Relaxed structures from a DFT study of atomic H adsorbed on Ru(10-15) precovered with 8.9 O per nm²

They can include metastable forms and reference structures, such as a clean host or a free molecule. Learned potentials proposed many of the starting structures, and made any amorphous part.

A slab (HO12Ru80), relaxed in rev-vdW-DF2 with the first 40 atoms held:
93
Lattice="12.5651 0 0 -1.1695 10.7792 0 0 0 22.5" pbc="T T F"
Ru 6.883 0.747 6
Ru 6.591 3.442 6
Ru 6.299 6.136 6
Ru 6.006 8.831 6
Ru 0.308 0.034 6.134
Ru 0.016 2.728 6.134
Ru -0.276 5.423 6.134
Ru -0.569 8.118 6.134
Ru 4.544 1.856 6.804
Ru 4.252 4.551 6.804
Ru 3.96 7.246 6.804
Ru 3.667 9.941 6.804
Ru 10.535 1.143 6.937
Ru 10.242 3.838 6.937
Ru 9.95 6.533 6.937
Ru 9.657 9.227 6.937
Ru 2.498 0.271 7.607
Ru 2.205 2.966 7.607
Ru 1.913 5.661 7.607
Ru 1.621 8.355 7.607
Ru 8.196 2.252 7.741
Ru 7.903 4.947 7.741
Ru 7.611 7.642 7.741
Ru 7.318 10.337 7.741
Ru 0.159 1.381 8.411
Ru -0.134 4.075 8.411
Ru -0.426 6.77 8.411
Ru -0.718 9.465 8.411
Ru 6.149 0.667 8.544
Ru 5.857 3.362 8.544
Ru 5.564 6.057 8.544
Ru 5.272 8.752 8.544
Ru 10.385 2.49 9.214
Ru 10.092 5.185 9.214
Ru 9.8 7.88 9.214
Ru 9.508 10.574 9.214
Ru 3.81 1.777 9.348
Ru 3.518 4.471 9.348
Ru 3.225 7.166 9.348
Ru 2.933 9.861 9.348
Ru 8.338 0.903 10.005
Ru 8.049 3.598 10.004
Ru 7.754 6.294 10.005
Ru 7.463 8.991 10.003
Ru 1.779 0.194 10.123
Ru 1.488 2.887 10.116
Ru 1.198 5.584 10.129
Ru 0.903 8.279 10.116
Ru 5.98 2.012 10.805
Ru 5.685 4.705 10.811
Ru 5.392 7.404 10.811
Ru 5.104 10.098 10.805
Ru 11.971 1.297 10.932
Ru 11.673 3.994 10.935
Ru 11.381 6.687 10.935
Ru 11.093 9.385 10.932
Ru 3.924 0.426 11.6
Ru 3.633 3.121 11.603
Ru 3.384 5.821 11.607
Ru 3.048 8.511 11.603
Ru 9.688 2.412 11.837
Ru 9.396 5.107 11.836
Ru 9.104 7.806 11.837
Ru 8.815 10.499 11.839
Ru 1.694 1.551 12.336
Ru 0.818 9.628 12.335
Ru 1.365 4.213 12.364
Ru 1.067 6.957 12.365
Ru 7.489 0.813 12.515
Ru 7.203 3.506 12.509
Ru 6.907 6.203 12.515
Ru 6.62 8.9 12.508
H 2.319 5.707 13.043
O 9.309 1.009 13.242
Ru 11.956 2.662 13.167
O 9.019 3.703 13.244
Ru 11.66 5.355 13.175
O 8.725 6.399 13.239
Ru 11.371 8.049 13.167
O 8.437 9.097 13.246
Ru 11.09 10.747 13.159
Ru 5.288 1.934 13.354
Ru 5.023 4.624 13.361
Ru 4.729 7.342 13.361
Ru 4.411 10.024 13.354
O 0.685 1.436 14.056
O 0.348 4.116 14.102
O 0.053 6.834 14.103
O -0.193 9.524 14.055
O 5.259 0.571 14.696
O 4.986 3.263 14.702
O 4.702 5.964 14.692
O 4.402 8.663 14.703

A slab (HO12Ru80), relaxed in rev-vdW-DF2 with the first 40 atoms held:
93
Lattice="12.5651 0 0 -1.1695 10.7792 0 0 0 22.5" pbc="T T F"
Ru 6.883 0.747 6
Ru 6.591 3.442 6
Ru 6.299 6.136 6
Ru 6.006 8.831 6
Ru 0.308 0.034 6.134
Ru 0.016 2.728 6.134
Ru -0.276 5.423 6.134
Ru -0.569 8.118 6.134
Ru 4.544 1.856 6.804
Ru 4.252 4.551 6.804
Ru 3.96 7.246 6.804
Ru 3.667 9.941 6.804
Ru 10.535 1.143 6.937
Ru 10.242 3.838 6.937
Ru 9.95 6.533 6.937
Ru 9.657 9.227 6.937
Ru 2.498 0.271 7.607
Ru 2.205 2.966 7.607
Ru 1.913 5.661 7.607
Ru 1.621 8.355 7.607
Ru 8.196 2.252 7.741
Ru 7.903 4.947 7.741
Ru 7.611 7.642 7.741
Ru 7.318 10.337 7.741
Ru 0.159 1.381 8.411
Ru -0.134 4.075 8.411
Ru -0.426 6.77 8.411
Ru -0.718 9.465 8.411
Ru 6.149 0.667 8.544
Ru 5.857 3.362 8.544
Ru 5.564 6.057 8.544
Ru 5.272 8.752 8.544
Ru 10.385 2.49 9.214
Ru 10.092 5.185 9.214
Ru 9.8 7.88 9.214
Ru 9.508 10.574 9.214
Ru 3.81 1.777 9.348
Ru 3.518 4.471 9.348
Ru 3.225 7.166 9.348
Ru 2.933 9.861 9.348
Ru 8.364 0.901 10.045
Ru 8.041 3.613 10.007
Ru 7.745 6.292 10.01
Ru 7.453 8.984 10.003
Ru 1.779 0.197 10.134
Ru 1.489 2.885 10.134
Ru 1.199 5.581 10.127
Ru 0.903 8.284 10.125
Ru 5.997 2.017 10.792
Ru 5.703 4.697 10.828
Ru 5.402 7.407 10.82
Ru 5.116 10.09 10.805
Ru 11.961 1.295 10.931
Ru 11.689 4.001 10.941
Ru 11.384 6.691 10.94
Ru 11.101 9.377 10.943
Ru 3.922 0.433 11.605
Ru 3.633 3.113 11.603
Ru 3.342 5.822 11.6
Ru 3.047 8.502 11.598
Ru 9.677 2.396 11.771
Ru 9.394 5.127 11.834
Ru 9.095 7.802 11.849
Ru 8.771 10.524 11.791
Ru 1.421 4.241 12.338
Ru 1.113 6.938 12.34
Ru 0.834 9.637 12.339
Ru 1.72 1.55 12.369
Ru 7.551 0.775 12.515
Ru 6.9 6.187 12.529
Ru 6.604 8.932 12.524
Ru 7.237 3.51 12.558
H 10.723 1.163 13.06
Ru 11.951 2.635 13.198
O 9.114 3.682 13.206
Ru 11.665 5.37 13.155
Ru 11.369 8.039 13.158
O 8.425 9.167 13.233
Ru 11.063 10.77 13.199
O 8.704 6.401 13.269
Ru 4.328 9.995 13.346
Ru 5.131 1.907 13.399
Ru 4.94 4.619 13.361
Ru 4.702 7.324 13.36
O 7.07 2.038 13.926
O 0.374 4.121 14.029
O -0.216 9.531 14.027
O 0.717 1.441 14.084
O 0.108 6.831 14.059
O 4.862 0.456 14.636
O 4.604 3.284 14.657
O 4.647 5.968 14.696
O 4.31 8.627 14.694

A slab (HO12Ru80), relaxed in rev-vdW-DF2 with the first 40 atoms held:
93
Lattice="12.5651 0 0 -1.1695 10.7792 0 0 0 22.5" pbc="T T F"
Ru 6.883 0.747 6
Ru 6.591 3.442 6
Ru 6.299 6.136 6
Ru 6.006 8.831 6
Ru 0.308 0.034 6.134
Ru 0.016 2.728 6.134
Ru -0.276 5.423 6.134
Ru -0.569 8.118 6.134
Ru 4.544 1.856 6.804
Ru 4.252 4.551 6.804
Ru 3.96 7.246 6.804
Ru 3.667 9.941 6.804
Ru 10.535 1.143 6.937
Ru 10.242 3.838 6.937
Ru 9.95 6.533 6.937
Ru 9.657 9.227 6.937
Ru 2.498 0.271 7.607
Ru 2.205 2.966 7.607
Ru 1.913 5.661 7.607
Ru 1.621 8.355 7.607
Ru 8.196 2.252 7.741
Ru 7.903 4.947 7.741
Ru 7.611 7.642 7.741
Ru 7.318 10.337 7.741
Ru 0.159 1.381 8.411
Ru -0.134 4.075 8.411
Ru -0.426 6.77 8.411
Ru -0.718 9.465 8.411
Ru 6.149 0.667 8.544
Ru 5.857 3.362 8.544
Ru 5.564 6.057 8.544
Ru 5.272 8.752 8.544
Ru 10.385 2.49 9.214
Ru 10.092 5.185 9.214
Ru 9.8 7.88 9.214
Ru 9.508 10.574 9.214
Ru 3.81 1.777 9.348
Ru 3.518 4.471 9.348
Ru 3.225 7.166 9.348
Ru 2.933 9.861 9.348
Ru 8.335 0.908 10
Ru 8.052 3.607 10
Ru 7.759 6.289 9.998
Ru 7.475 8.986 10.01
Ru 1.751 0.196 10.097
Ru 1.495 2.876 10.147
Ru 1.195 5.589 10.133
Ru 0.895 8.268 10.111
Ru 5.968 2.008 10.817
Ru 5.679 4.708 10.808
Ru 5.388 7.399 10.807
Ru 5.088 10.103 10.816
Ru 11.966 1.311 10.926
Ru 11.685 4.002 10.934
Ru 11.39 6.688 10.916
Ru 11.099 9.377 10.959
Ru 3.991 0.434 11.625
Ru 3.65 3.142 11.607
Ru 3.338 5.816 11.61
Ru 3.074 8.481 11.592
Ru 9.697 2.424 11.826
Ru 9.417 5.112 11.838
Ru 9.093 7.81 11.819
Ru 8.79 10.485 11.813
Ru 0.735 9.591 12.319
Ru 1.617 1.542 12.424
Ru 1.393 4.225 12.353
Ru 1.078 6.989 12.351
Ru 7.503 0.818 12.514
Ru 7.217 3.515 12.497
Ru 6.927 6.202 12.502
Ru 6.611 8.895 12.503
O 9.335 1.01 13.222
Ru 11.951 2.695 13.17
O 9.034 3.711 13.242
Ru 11.711 5.345 13.173
O 8.757 6.411 13.233
Ru 11.364 8.127 13.171
O 8.411 9.09 13.233
Ru 11.032 10.661 13.185
O 2.876 0.236 13.273
Ru 5.355 1.983 13.372
Ru 5.021 4.643 13.362
Ru 4.724 7.315 13.362
Ru 4.478 9.997 13.369
O 0.509 1.357 14.128
O 0.44 4.134 14.103
O 0.056 6.903 14.074
H 10.96 9.361 14.418
O 5.415 0.592 14.683
O 5.069 3.292 14.726
O 4.723 5.966 14.714
O 4.444 8.65 14.716

A slab (HO12Ru80), relaxed in rev-vdW-DF2 with the first 40 atoms held:
93
Lattice="12.5651 0 0 -1.1695 10.7792 0 0 0 22.5" pbc="T T F"
Ru 6.883 0.747 6
Ru 6.591 3.442 6
Ru 6.299 6.136 6
Ru 6.006 8.831 6
Ru 0.308 0.034 6.134
Ru 0.016 2.728 6.134
Ru -0.276 5.423 6.134
Ru -0.569 8.118 6.134
Ru 4.544 1.856 6.804
Ru 4.252 4.551 6.804
Ru 3.96 7.246 6.804
Ru 3.667 9.941 6.804
Ru 10.535 1.143 6.937
Ru 10.242 3.838 6.937
Ru 9.95 6.533 6.937
Ru 9.657 9.227 6.937
Ru 2.498 0.271 7.607
Ru 2.205 2.966 7.607
Ru 1.913 5.661 7.607
Ru 1.621 8.355 7.607
Ru 8.196 2.252 7.741
Ru 7.903 4.947 7.741
Ru 7.611 7.642 7.741
Ru 7.318 10.337 7.741
Ru 0.159 1.381 8.411
Ru -0.134 4.075 8.411
Ru -0.426 6.77 8.411
Ru -0.718 9.465 8.411
Ru 6.149 0.667 8.544
Ru 5.857 3.362 8.544
Ru 5.564 6.057 8.544
Ru 5.272 8.752 8.544
Ru 10.385 2.49 9.214
Ru 10.092 5.185 9.214
Ru 9.8 7.88 9.214
Ru 9.508 10.574 9.214
Ru 3.81 1.777 9.348
Ru 3.518 4.471 9.348
Ru 3.225 7.166 9.348
Ru 2.933 9.861 9.348
Ru 8.339 0.905 10.007
Ru 8.048 3.599 10.005
Ru 7.755 6.295 10.008
Ru 7.463 8.987 10.009
Ru 1.78 0.192 10.121
Ru 1.488 2.889 10.12
Ru 1.195 5.585 10.121
Ru 0.901 8.278 10.13
Ru 5.982 2.01 10.808
Ru 5.689 4.71 10.807
Ru 5.402 7.404 10.804
Ru 5.111 10.099 10.805
Ru 11.971 1.302 10.943
Ru 11.68 3.99 10.944
Ru 11.393 6.697 10.945
Ru 11.103 9.376 10.945
Ru 3.931 0.431 11.594
Ru 3.641 3.122 11.594
Ru 3.346 5.813 11.593
Ru 3.055 8.512 11.598
Ru 9.692 2.415 11.843
Ru 9.397 5.106 11.841
Ru 8.812 10.501 11.84
Ru 9.114 7.804 11.856
Ru 1.697 1.544 12.336
Ru 1.405 4.246 12.336
Ru 1.145 6.927 12.346
Ru 0.849 9.649 12.346
Ru 7.488 0.813 12.519
Ru 7.194 3.508 12.517
Ru 6.894 6.2 12.519
Ru 6.6 8.898 12.522
O 9.307 1.011 13.244
Ru 11.969 2.662 13.169
O 9.013 3.703 13.244
Ru 11.683 5.361 13.167
O 8.703 6.387 13.238
Ru 11.403 8.054 13.176
O 8.408 9.102 13.236
Ru 11.099 10.745 13.168
Ru 5.283 1.937 13.355
Ru 4.989 4.63 13.354
Ru 4.692 7.325 13.352
Ru 4.402 10.023 13.353
O 0.691 1.44 14.059
O 0.398 4.132 14.059
O 0.142 6.817 14.055
O -0.155 9.542 14.056
H 10.47 7.953 14.485
O 5.239 0.57 14.692
O 4.94 3.262 14.692
O 4.65 5.957 14.69
O 4.369 8.655 14.691

A slab (HO12Ru80), relaxed in rev-vdW-DF2 with the first 40 atoms held:
93
Lattice="12.5651 0 0 -1.1695 10.7792 0 0 0 22.5" pbc="T T F"
Ru 6.883 0.747 6
Ru 6.591 3.442 6
Ru 6.299 6.136 6
Ru 6.006 8.831 6
Ru 0.308 0.034 6.134
Ru 0.016 2.728 6.134
Ru -0.276 5.423 6.134
Ru -0.569 8.118 6.134
Ru 4.544 1.856 6.804
Ru 4.252 4.551 6.804
Ru 3.96 7.246 6.804
Ru 3.667 9.941 6.804
Ru 10.535 1.143 6.937
Ru 10.242 3.838 6.937
Ru 9.95 6.533 6.937
Ru 9.657 9.227 6.937
Ru 2.498 0.271 7.607
Ru 2.205 2.966 7.607
Ru 1.913 5.661 7.607
Ru 1.621 8.355 7.607
Ru 8.196 2.252 7.741
Ru 7.903 4.947 7.741
Ru 7.611 7.642 7.741
Ru 7.318 10.337 7.741
Ru 0.159 1.381 8.411
Ru -0.134 4.075 8.411
Ru -0.426 6.77 8.411
Ru -0.718 9.465 8.411
Ru 6.149 0.667 8.544
Ru 5.857 3.362 8.544
Ru 5.564 6.057 8.544
Ru 5.272 8.752 8.544
Ru 10.385 2.49 9.214
Ru 10.092 5.185 9.214
Ru 9.8 7.88 9.214
Ru 9.508 10.574 9.214
Ru 3.81 1.777 9.348
Ru 3.518 4.471 9.348
Ru 3.225 7.166 9.348
Ru 2.933 9.861 9.348
Ru 8.334 0.903 9.999
Ru 8.048 3.598 9.986
Ru 7.79 6.296 10.022
Ru 7.461 8.992 9.984
Ru 1.756 0.188 10.111
Ru 1.486 2.887 10.14
Ru 1.201 5.581 10.132
Ru 0.908 8.287 10.135
Ru 5.966 2.018 10.822
Ru 5.686 4.705 10.804
Ru 5.394 7.405 10.804
Ru 5.09 10.088 10.821
Ru 11.969 1.3 10.928
Ru 11.685 3.989 10.911
Ru 11.361 6.679 10.921
Ru 11.1 9.393 10.922
Ru 3.99 0.434 11.619
Ru 3.647 3.146 11.609
Ru 3.376 5.821 11.632
Ru 3.068 8.487 11.609
Ru 9.688 2.414 11.823
Ru 9.382 5.156 11.775
Ru 9.091 7.757 11.769
Ru 8.801 10.496 11.825
Ru 1.625 1.576 12.43
Ru 1.353 4.205 12.379
Ru 1.022 6.964 12.375
Ru 0.753 9.584 12.421
Ru 7.507 0.816 12.51
Ru 7.232 3.543 12.491
Ru 6.958 6.208 12.453
Ru 6.651 8.869 12.492
H 2.3 5.725 13.052
O 9.307 1.01 13.25
Ru 11.921 2.659 13.159
O 9.051 3.802 13.216
Ru 11.627 5.372 13.166
Ru 11.31 8.014 13.161
O 8.481 9.005 13.218
Ru 11.025 10.749 13.179
O 2.914 0.313 13.267
Ru 5.372 1.984 13.372
Ru 5.051 4.633 13.36
Ru 4.76 7.338 13.362
Ru 4.502 9.994 13.371
O 0.302 4.128 14.099
O 0.014 6.83 14.128
O -0.361 9.48 14.127
O 0.544 1.436 14.151
O 5.454 0.592 14.682
O 5.109 3.292 14.734
O 4.768 5.97 14.7
O 4.529 8.661 14.734
